Relaxed structures from a DFT study of a Si vacancy near the interface of pseudomorphic Si0.5Ge0.5 on Si(001)

They can include metastable forms and reference structures, such as a clean host or a free molecule. Learned potentials proposed many of the starting structures, and made any amorphous part.

A periodic cell (Ge60Si179, charge -4), relaxed in r2SCAN:
239
Lattice="12.174 0 0 0 12.174 0 0 0 33.1968" pbc="T T T"
Ge 7.92 0.601 0.692
Si 11.6 1.826 0.674
Si 3.053 3.027 0.734
Si 6.683 4.27 0.672
Ge 10.354 5.477 0.668
Ge 1.84 6.676 0.722
Si 5.475 7.97 0.692
Ge 9.126 9.169 0.702
Ge 0.636 10.316 0.702
Si 4.276 11.578 0.73
Ge 0.025 0.025 2.116
Si 3.649 1.209 2.12
Ge 7.246 2.453 2.114
Ge 10.994 3.631 2.106
Si 2.41 4.816 2.121
Ge 6.072 6.109 2.059
Ge 9.783 7.32 2.137
Si 1.225 8.501 2.136
Si 4.892 9.764 2.104
Si 8.479 10.963 2.132
Si 1.858 0.617 3.526
Si 5.438 1.793 3.526
Ge 9.12 3.046 3.531
Si 0.62 4.26 3.531
Ge 4.223 5.478 3.512
Ge 7.892 6.734 3.538
Si 11.631 7.883 3.53
Ge 3.052 9.154 3.523
Si 6.678 10.367 3.519
Ge 10.315 11.56 3.516
Si 0.008 6.063 4.899
Si 3.632 7.305 4.915
Si 7.27 8.566 4.91
Ge 10.979 9.701 4.92
Si 2.451 11.004 4.92
Si 6.064 12.172 4.913
Ge 9.708 1.21 5.002
Ge 1.203 2.425 4.957
Ge 4.845 3.615 4.958
Ge 8.48 4.873 4.978
Si 7.832 0.616 6.343
Ge 1.825 6.659 6.329
Ge 5.455 7.908 6.308
Ge 9.103 9.093 6.34
Si 4.249 11.6 6.295
Si 11.554 1.813 6.395
Si 3.014 3.054 6.383
Si 6.667 4.219 6.371
Ge 10.376 5.48 6.366
Ge 0.628 10.419 6.354
Si 7.236 2.41 7.734
Si 10.962 3.622 7.744
Ge 4.823 9.779 7.726
Ge 8.524 10.988 7.746
Si 12.151 0.032 7.81
Ge 3.626 1.212 7.767
Si 2.433 4.843 7.768
Ge 6.056 6.049 7.771
Si 9.691 7.278 7.778
Ge 1.176 8.518 7.761
Ge 9.099 3.013 9.098
Si 7.893 6.69 9.146
Si 1.784 0.62 9.191
Si 5.455 1.863 9.166
Ge 0.595 4.233 9.183
Si 4.216 5.438 9.169
Ge 11.495 7.897 9.207
Ge 3.001 9.155 9.21
Ge 6.672 10.369 9.176
Si 10.351 11.54 9.173
Ge 8.476 4.863 10.544
Ge 6.07 0.061 10.604
Ge 9.7 1.179 10.578
Si 1.221 2.411 10.607
Si 4.8 3.635 10.561
Si 12.162 6.065 10.591
Ge 3.626 7.254 10.602
Ge 7.282 8.492 10.589
Si 10.876 9.738 10.59
Si 2.354 10.998 10.575
Si 7.898 0.617 12.039
Ge 11.554 1.806 12.014
Si 3.015 3.043 11.986
Ge 6.632 4.209 11.987
Ge 10.325 5.476 11.986
Si 1.78 6.628 11.982
Si 5.458 7.877 11.989
Si 9.088 9.157 12.004
Ge 0.53 10.368 11.986
Ge 4.173 11.604 11.983
Si 3.609 1.258 13.393
Si 7.286 2.41 13.42
Si 2.386 4.843 13.385
Ge 6.021 6.072 13.436
Ge 9.628 7.301 13.429
Ge 1.175 8.468 13.362
Ge 4.85 9.717 13.358
Si 8.528 10.972 13.379
Ge 10.887 3.64 13.47
Si 12.083 12.158 13.45
Ge 1.775 0.619 14.775
Ge 5.441 1.824 14.827
Si 0.588 4.266 14.784
Si 4.174 5.445 14.803
Ge 11.501 7.928 14.833
Ge 3.023 9.069 14.807
Ge 6.705 10.37 14.778
Si 10.265 11.586 14.842
Si 9.026 3.043 14.862
Si 7.847 6.591 14.878
Ge 1.146 2.464 16.228
Si 4.824 3.691 16.206
Ge 12.12 6.041 16.233
Si 3.621 7.243 16.209
Ge 7.287 8.485 16.201
Si 10.91 9.781 16.204
Ge 2.413 10.945 16.214
Si 6.076 12.151 16.225
Ge 9.548 1.214 16.318
Si 8.363 4.766 16.316
Si 11.474 1.827 17.613
Si 3.041 3.031 17.569
Si 10.244 5.402 17.599
Si 1.812 6.677 17.596
Si 5.431 7.899 17.576
Si 9.136 9.124 17.58
Si 0.557 10.357 17.579
Si 4.26 11.589 17.569
Si 7.657 0.68 17.811
Si 6.548 4.064 17.769
Si 0.06 0.036 18.939
Si 3.949 1.323 18.909
Si 2.407 4.842 18.944
Si 6.047 6.067 18.905
Si 9.724 7.281 18.924
Si 1.21 8.528 18.922
Si 4.887 9.757 18.915
Si 8.523 10.955 18.91
Si 10.762 3.583 19.003
Si 6.371 2.111 19.623
Si 1.998 0.677 20.203
Si 8.825 2.931 20.304
Si 0.532 4.229 20.266
Si 4.256 5.472 20.303
Si 7.893 6.667 20.277
Si 11.564 7.901 20.277
Si 3.057 9.154 20.266
Si 6.731 10.345 20.295
Si 10.372 11.593 20.274
Si 6.231 0.192 21.405
Si 5.089 3.57 21.416
Si 9.771 1.243 21.648
Si 1.292 2.44 21.602
Si 8.545 4.849 21.642
Si 0.02 6.08 21.633
Si 3.667 7.322 21.623
Si 7.326 8.507 21.631
Si 10.985 9.755 21.618
Si 2.501 11.015 21.597
Si 3.206 3.052 22.848
Si 4.401 11.667 22.844
Si 7.95 0.592 22.974
Si 11.634 1.83 22.965
Si 6.705 4.288 22.977
Si 10.371 5.482 22.985
Si 1.857 6.702 22.979
Si 5.501 7.923 22.987
Si 9.161 9.133 22.984
Si 0.663 10.375 22.956
Si 0.042 0.008 24.336
Si 3.717 1.241 24.274
Si 7.342 2.443 24.314
Si 11.006 3.652 24.331
Si 2.521 4.846 24.273
Si 9.775 7.31 24.346
Si 1.255 8.542 24.325
Si 4.925 9.813 24.267
Si 8.554 10.959 24.348
Si 6.113 6.099 24.352
Si 1.89 0.627 25.66
Si 5.519 1.838 25.679
Si 9.168 3.044 25.685
Si 0.68 4.265 25.66
Si 4.29 5.486 25.696
Si 7.946 6.705 25.705
Si 11.606 7.931 25.697
Si 3.1 9.173 25.653
Si 6.725 10.353 25.694
Si 10.387 11.57 25.698
Si 6.115 0.01 27.049
Si 1.264 2.443 27.037
Si 0.051 6.089 27.037
Si 3.683 7.331 27.03
Si 2.476 10.976 27.037
Si 9.772 1.222 27.057
Si 4.904 3.655 27.053
Si 8.558 4.867 27.055
Si 7.33 8.528 27.062
Si 10.991 9.749 27.066
Si 7.939 0.614 28.416
Si 11.608 1.836 28.406
Si 3.078 3.053 28.416
Si 6.728 4.26 28.42
Si 10.39 5.482 28.406
Si 1.863 6.72 28.408
Si 5.501 7.912 28.415
Si 9.156 9.142 28.424
Si 0.651 10.368 28.41
Si 4.291 11.575 28.415
Si 0.038 0.014 29.78
Si 3.673 1.223 29.783
Si 7.323 2.43 29.789
Si 10.989 3.656 29.778
Si 2.466 4.886 29.774
Si 6.102 6.083 29.782
Si 9.758 7.303 29.776
Si 1.245 8.541 29.779
Si 4.89 9.739 29.773
Si 8.541 10.966 29.788
Si 9.156 3.044 31.142
Si 0.643 4.265 31.141
Si 7.922 6.7 31.144
Si 11.583 7.926 31.13
Si 6.704 10.354 31.142
Si 10.379 11.582 31.136
Si 1.857 0.614 31.162
Si 5.488 1.832 31.157
Si 4.281 5.483 31.161
Si 3.07 9.139 31.15
Si 9.782 1.226 32.51
Si 1.249 2.443 32.524
Si 4.858 3.646 32.533
Si 8.498 4.856 32.495
Si 0.019 6.096 32.477
Si 3.682 7.319 32.518
Si 7.291 8.524 32.505
Si 10.969 9.75 32.486
Si 2.486 10.962 32.523
Si 6.068 12.165 32.51

A periodic cell (Ge60Si179, charge -4), relaxed in r2SCAN:
239
Lattice="12.174 0 0 0 12.174 0 0 0 33.1968" pbc="T T T"
Ge 7.908 0.601 0.696
Si 11.588 1.826 0.677
Si 3.042 3.029 0.734
Si 6.67 4.273 0.674
Ge 10.341 5.478 0.671
Ge 1.829 6.678 0.723
Si 5.461 7.974 0.693
Ge 9.113 9.17 0.704
Ge 0.625 10.318 0.704
Si 4.265 11.581 0.731
Ge 0.024 0.027 2.12
Si 3.65 1.213 2.121
Ge 7.246 2.456 2.116
Ge 10.992 3.631 2.108
Si 2.409 4.818 2.121
Ge 6.071 6.114 2.059
Ge 9.782 7.323 2.139
Si 1.225 8.503 2.136
Si 4.892 9.769 2.106
Si 8.48 10.965 2.136
Si 1.865 0.611 3.527
Si 5.445 1.785 3.528
Ge 9.125 3.036 3.535
Si 0.624 4.252 3.532
Ge 4.228 5.471 3.511
Ge 7.898 6.725 3.538
Si 11.636 7.876 3.531
Ge 3.058 9.148 3.522
Si 6.686 10.358 3.522
Ge 10.321 11.552 3.521
Si 0.022 6.056 4.9
Si 3.648 7.3 4.914
Si 7.291 8.557 4.912
Ge 10.996 9.693 4.924
Si 2.469 10.998 4.921
Si 6.084 12.163 4.914
Ge 9.724 1.202 5.009
Ge 1.219 2.418 4.96
Ge 4.862 3.61 4.956
Ge 8.495 4.866 4.98
Si 7.853 0.595 6.35
Ge 1.847 6.644 6.326
Ge 5.479 7.889 6.305
Ge 9.129 9.072 6.347
Si 4.275 11.58 6.295
Si 11.575 1.797 6.401
Si 3.037 3.041 6.38
Si 6.688 4.202 6.372
Ge 10.396 5.463 6.367
Ge 0.653 10.404 6.355
Si 7.266 2.394 7.736
Si 10.99 3.609 7.748
Ge 4.863 9.759 7.725
Si 0.007 0.014 7.814
Ge 3.663 1.198 7.759
Si 2.466 4.832 7.766
Ge 6.087 6.034 7.772
Si 9.729 7.258 7.788
Ge 1.212 8.503 7.76
Ge 8.555 10.965 7.753
Ge 9.132 2.989 9.104
Si 7.928 6.665 9.148
Si 1.829 0.598 9.179
Si 5.491 1.839 9.167
Ge 0.632 4.22 9.178
Si 4.252 5.416 9.172
Ge 11.545 7.873 9.214
Ge 3.05 9.118 9.205
Ge 6.709 10.335 9.187
Si 10.386 11.509 9.18
Ge 8.518 4.842 10.547
Si 2.413 10.968 10.549
Ge 6.114 0.036 10.603
Ge 9.741 1.15 10.579
Si 1.273 2.395 10.587
Si 4.847 3.614 10.561
Si 0.061 6.049 10.607
Ge 3.678 7.226 10.617
Ge 7.319 8.455 10.607
Si 10.916 9.704 10.602
Si 7.939 0.589 12.044
Ge 11.616 1.78 11.986
Si 3.06 3.022 11.978
Ge 6.678 4.183 11.994
Ge 10.381 5.471 11.968
Si 1.861 6.585 12.026
Si 5.507 7.823 12.024
Si 9.126 9.111 12.02
Ge 0.605 10.328 11.957
Ge 4.219 11.566 11.974
Si 3.653 1.23 13.363
Si 7.343 2.389 13.424
Ge 10.969 3.633 13.416
Si 2.507 4.796 13.444
Ge 1.236 8.448 13.369
Ge 4.896 9.685 13.36
Si 8.559 10.932 13.381
Si 12.168 12.121 13.397
Ge 6.078 6.015 13.492
Ge 9.662 7.251 13.458
Ge 1.832 0.594 14.755
Ge 5.463 1.801 14.8
Si 9.124 3.067 14.804
Si 0.648 4.256 14.765
Ge 11.547 7.924 14.82
Ge 3.09 9.02 14.83
Ge 6.741 10.313 14.8
Si 10.361 11.538 14.762
Si 4.313 5.304 14.941
Si 7.909 6.488 14.948
Ge 9.7 1.196 16.149
Ge 1.208 2.451 16.198
Ge 0.027 6.055 16.201
Si 3.709 7.178 16.229
Ge 7.326 8.417 16.222
Si 10.939 9.775 16.191
Ge 2.46 10.923 16.209
Si 6.11 12.147 16.189
Si 5.074 3.54 16.411
Si 8.425 4.639 16.407
Si 7.778 0.906 17.545
Si 3.087 3.02 17.545
Si 10.315 5.475 17.541
Si 11.52 1.86 17.566
Si 1.867 6.678 17.588
Si 5.524 7.709 17.628
Si 9.122 9.223 17.577
Si 0.577 10.362 17.567
Si 4.314 11.532 17.575
Si 6.998 3.339 18.252
Si 8.449 11.137 18.848
Si 12.147 0.033 18.909
Si 3.663 1.21 18.926
Si 10.931 3.696 18.94
Si 2.476 4.847 18.932
Si 6.196 5.781 18.939
Si 9.721 7.341 18.9
Si 1.214 8.527 18.909
Si 4.9 9.651 18.899
Si 5.556 2.054 20.046
Si 8.925 3.185 20.055
Si 6.686 10.419 20.238
Si 10.287 11.643 20.239
Si 1.811 0.633 20.257
Si 0.613 4.284 20.261
Si 4.287 5.506 20.292
Si 7.889 6.739 20.271
Si 11.548 7.939 20.26
Si 3.04 9.157 20.262
Si 6.08 0.165 21.478
Si 9.636 1.361 21.494
Si 1.202 2.461 21.622
Si 4.845 3.664 21.62
Si 8.534 4.915 21.608
Si 12.169 6.115 21.623
Si 3.643 7.336 21.622
Si 7.3 8.59 21.602
Si 10.926 9.797 21.59
Si 2.426 10.992 21.613
Si 7.885 0.675 22.915
Si 11.49 1.885 22.911
Si 4.281 11.66 22.905
Si 3.025 3.075 22.985
Si 6.687 4.305 22.954
Si 10.34 5.515 22.984
Si 1.817 6.736 22.981
Si 5.475 7.968 22.965
Si 9.12 9.178 22.972
Si 0.585 10.392 22.959
Si 12.129 0.058 24.295
Si 3.637 1.251 24.33
Si 7.29 2.478 24.317
Si 10.945 3.687 24.334
Si 2.42 4.905 24.339
Si 6.08 6.129 24.322
Si 9.732 7.348 24.335
Si 1.196 8.568 24.329
Si 4.868 9.817 24.291
Si 8.502 11.022 24.301
Si 1.795 0.649 25.671
Si 5.469 1.863 25.687
Si 9.116 3.074 25.691
Si 0.596 4.295 25.7
Si 4.254 5.517 25.689
Si 7.904 6.732 25.692
Si 11.553 7.955 25.702
Si 3.04 9.189 25.665
Si 6.687 10.395 25.675
Si 10.326 11.609 25.681
Si 3.641 7.352 27.036
Si 7.292 8.562 27.045
Si 2.413 10.999 27.039
Si 6.075 0.036 27.05
Si 9.728 1.252 27.058
Si 1.209 2.468 27.055
Si 4.863 3.686 27.053
Si 8.511 4.899 27.056
Si 12.161 6.122 27.061
Si 10.938 9.783 27.055
Si 7.901 0.635 28.419
Si 11.56 1.854 28.419
Si 3.039 3.073 28.418
Si 6.688 4.284 28.422
Si 10.337 5.504 28.422
Si 1.822 6.734 28.413
Si 5.467 7.941 28.407
Si 9.115 9.163 28.419
Si 0.599 10.384 28.413
Si 4.244 11.597 28.407
Si 0.003 0.031 29.787
Si 3.643 1.243 29.783
Si 7.292 2.453 29.791
Si 10.952 3.675 29.788
Si 2.433 4.903 29.779
Si 6.071 6.11 29.779
Si 9.72 7.329 29.782
Si 1.209 8.558 29.78
Si 4.855 9.763 29.768
Si 8.509 10.986 29.788
Si 9.126 3.054 31.149
Si 0.615 4.274 31.145
Si 7.892 6.715 31.148
Si 11.555 7.936 31.135
Si 3.042 9.152 31.148
Si 6.675 10.368 31.141
Si 10.35 11.591 31.14
Si 1.832 0.625 31.162
Si 5.463 1.844 31.158
Si 4.256 5.498 31.16
Si 6.051 0.005 32.511
Si 9.763 1.235 32.514
Si 1.232 2.453 32.527
Si 4.842 3.661 32.532
Si 8.479 4.87 32.499
Si 0 6.106 32.481
Si 3.663 7.333 32.517
Si 7.27 8.54 32.506
Si 10.952 9.761 32.491
Si 2.469 10.974 32.524

A periodic cell (Ge60Si179, charge -4), relaxed in r2SCAN:
239
Lattice="12.174 0 0 0 12.174 0 0 0 33.1968" pbc="T T T"
Ge 7.911 0.591 0.694
Si 11.59 1.814 0.677
Si 3.045 3.018 0.733
Si 6.674 4.261 0.675
Ge 10.346 5.467 0.672
Ge 1.833 6.668 0.722
Si 5.468 7.963 0.692
Ge 9.12 9.159 0.704
Ge 0.63 10.308 0.703
Si 4.269 11.57 0.729
Ge 0.028 0.022 2.12
Si 3.653 1.208 2.12
Ge 7.249 2.451 2.116
Ge 10.996 3.626 2.109
Si 2.412 4.814 2.121
Ge 6.073 6.107 2.06
Ge 9.784 7.317 2.139
Si 1.227 8.498 2.136
Si 4.893 9.763 2.103
Si 8.482 10.959 2.133
Si 1.863 0.628 3.528
Si 5.442 1.801 3.528
Ge 9.122 3.054 3.534
Si 0.623 4.268 3.533
Ge 4.224 5.486 3.513
Ge 7.893 6.741 3.539
Si 11.633 7.889 3.53
Ge 3.055 9.162 3.522
Si 6.681 10.374 3.519
Ge 10.317 11.567 3.517
Si 6.079 0.011 4.912
Si 0.018 6.076 4.901
Si 3.641 7.319 4.916
Si 7.28 8.578 4.909
Ge 10.99 9.713 4.919
Si 2.465 11.019 4.918
Ge 9.722 1.223 5.004
Ge 1.221 2.443 4.961
Ge 4.859 3.631 4.959
Ge 8.49 4.888 4.982
Si 7.845 0.637 6.343
Ge 1.835 6.683 6.33
Ge 5.465 7.929 6.309
Ge 9.114 9.114 6.338
Ge 0.642 10.443 6.348
Si 4.265 11.621 6.293
Si 11.57 1.838 6.394
Si 3.033 3.084 6.388
Si 6.679 4.244 6.377
Ge 10.385 5.505 6.368
Si 7.259 2.438 7.735
Si 10.981 3.651 7.743
Ge 4.845 9.806 7.726
Ge 8.545 11.013 7.743
Si 0.003 0.062 7.804
Ge 3.655 1.24 7.763
Si 2.462 4.883 7.776
Ge 6.076 6.082 7.779
Si 9.707 7.309 7.782
Ge 1.193 8.55 7.759
Ge 9.121 3.048 9.102
Si 1.816 0.648 9.181
Si 5.48 1.898 9.167
Ge 0.618 4.272 9.174
Si 4.242 5.494 9.191
Si 7.912 6.734 9.156
Ge 11.511 7.948 9.206
Ge 3.021 9.188 9.207
Ge 6.694 10.403 9.176
Si 10.375 11.582 9.163
Ge 8.507 4.907 10.544
Ge 6.104 0.099 10.603
Ge 9.727 1.214 10.577
Si 1.256 2.446 10.585
Si 4.834 3.68 10.56
Si 0.027 6.118 10.572
Ge 3.669 7.326 10.635
Ge 7.311 8.544 10.606
Si 10.899 9.797 10.591
Si 2.386 11.03 10.572
Si 7.926 0.664 12.045
Ge 11.601 1.838 11.99
Si 3.044 3.082 11.969
Ge 6.664 4.26 11.99
Ge 10.372 5.537 11.963
Si 1.808 6.681 11.985
Si 5.501 7.973 12.042
Si 9.11 9.25 12.016
Ge 0.56 10.417 11.985
Ge 4.212 11.631 11.976
Si 3.64 1.289 13.357
Si 7.332 2.465 13.42
Ge 10.949 3.689 13.414
Si 2.426 4.884 13.37
Ge 6.061 6.131 13.438
Ge 9.686 7.385 13.385
Ge 1.206 8.523 13.367
Si 8.549 11.052 13.435
Si 12.108 0.028 13.451
Ge 4.935 9.836 13.451
Ge 1.826 0.639 14.746
Ge 5.463 1.842 14.792
Si 9.129 3.077 14.804
Si 0.633 4.296 14.765
Si 4.207 5.48 14.795
Si 7.907 6.727 14.823
Ge 11.522 8.003 14.841
Ge 3.066 9.106 14.809
Si 10.292 11.7 14.873
Ge 6.759 10.581 14.959
Ge 1.223 2.481 16.195
Si 4.879 3.7 16.159
Si 8.492 4.884 16.156
Ge 12.165 6.091 16.198
Si 3.657 7.265 16.199
Ge 7.318 8.571 16.226
Si 10.895 9.857 16.216
Ge 2.432 10.968 16.208
Ge 9.487 1.297 16.378
Si 6.171 0.281 16.475
Si 11.527 1.848 17.524
Si 6.776 3.996 17.512
Si 3.105 3.03 17.555
Si 10.293 5.486 17.557
Si 1.849 6.688 17.576
Si 5.487 7.82 17.571
Si 9.094 9.319 17.638
Si 0.566 10.372 17.575
Si 4.295 11.556 17.569
Si 7.473 1.605 18.331
Si 6.143 5.914 18.848
Si 12.131 0.025 18.918
Si 3.651 1.177 18.934
Si 10.931 3.64 18.914
Si 2.456 4.838 18.913
Si 9.717 7.369 18.89
Si 1.21 8.521 18.908
Si 4.894 9.69 18.911
Si 8.402 11.251 18.932
Si 9.038 2.809 20.05
Si 5.637 1.688 20.083
Si 4.312 5.405 20.246
Si 7.923 6.616 20.23
Si 1.808 0.583 20.262
Si 0.61 4.228 20.251
Si 11.565 7.879 20.263
Si 3.056 9.098 20.258
Si 6.728 10.289 20.277
Si 10.317 11.527 20.275
Si 4.958 3.519 21.51
Si 8.521 4.701 21.479
Si 9.755 1.19 21.611
Si 1.223 2.405 21.621
Si 0.007 6.044 21.611
Si 3.675 7.246 21.596
Si 7.309 8.439 21.607
Si 10.962 9.703 21.616
Si 2.437 10.925 21.62
Si 6.075 12.114 21.608
Si 3.105 2.985 22.916
Si 6.721 4.192 22.921
Si 10.325 5.379 22.904
Si 7.919 0.557 22.954
Si 11.573 1.792 22.98
Si 1.845 6.647 22.962
Si 5.487 7.858 22.974
Si 9.134 9.069 22.965
Si 0.614 10.303 22.977
Si 4.266 11.524 22.981
Si 3.661 1.179 24.33
Si 7.318 2.384 24.317
Si 10.966 3.614 24.331
Si 2.473 4.809 24.299
Si 6.103 6.015 24.305
Si 9.74 7.22 24.294
Si 1.233 8.473 24.329
Si 4.876 9.69 24.331
Si 8.527 10.907 24.322
Si 0.008 12.135 24.335
Si 1.835 0.578 25.694
Si 5.492 1.789 25.688
Si 9.139 3.001 25.69
Si 0.634 4.225 25.674
Si 4.28 5.428 25.682
Si 7.922 6.641 25.679
Si 11.568 7.853 25.67
Si 3.054 9.088 25.697
Si 6.704 10.304 25.691
Si 10.352 11.521 25.69
Si 0.019 6.046 27.048
Si 3.666 7.257 27.047
Si 7.314 8.473 27.046
Si 10.963 9.688 27.041
Si 9.748 1.177 27.056
Si 1.227 2.406 27.053
Si 4.882 3.61 27.057
Si 8.531 4.825 27.056
Si 2.446 10.923 27.051
Si 6.096 12.135 27.051
Si 7.917 0.578 28.418
Si 11.575 1.799 28.416
Si 3.053 3.018 28.42
Si 6.705 4.226 28.424
Si 10.361 5.444 28.413
Si 1.839 6.669 28.418
Si 5.487 7.874 28.412
Si 9.136 9.096 28.414
Si 0.616 10.318 28.406
Si 4.268 11.537 28.417
Si 3.657 1.191 29.784
Si 7.306 2.399 29.791
Si 10.966 3.623 29.786
Si 2.447 4.848 29.787
Si 6.09 6.053 29.785
Si 9.742 7.271 29.779
Si 1.23 8.504 29.779
Si 4.878 9.706 29.771
Si 8.527 10.928 29.781
Si 0.017 12.149 29.779
Si 9.136 3.019 31.148
Si 0.623 4.236 31.148
Si 7.909 6.678 31.149
Si 11.569 7.9 31.134
Si 3.056 9.116 31.148
Si 6.692 10.33 31.14
Si 10.36 11.555 31.136
Si 1.839 0.587 31.159
Si 5.472 1.81 31.158
Si 4.266 5.462 31.164
Si 9.773 1.204 32.511
Si 1.239 2.419 32.526
Si 4.851 3.63 32.534
Si 8.49 4.839 32.501
Si 0.011 6.076 32.481
Si 3.674 7.303 32.519
Si 7.284 8.507 32.507
Si 10.962 9.73 32.488
Si 2.479 10.944 32.522
Si 6.061 12.147 32.508
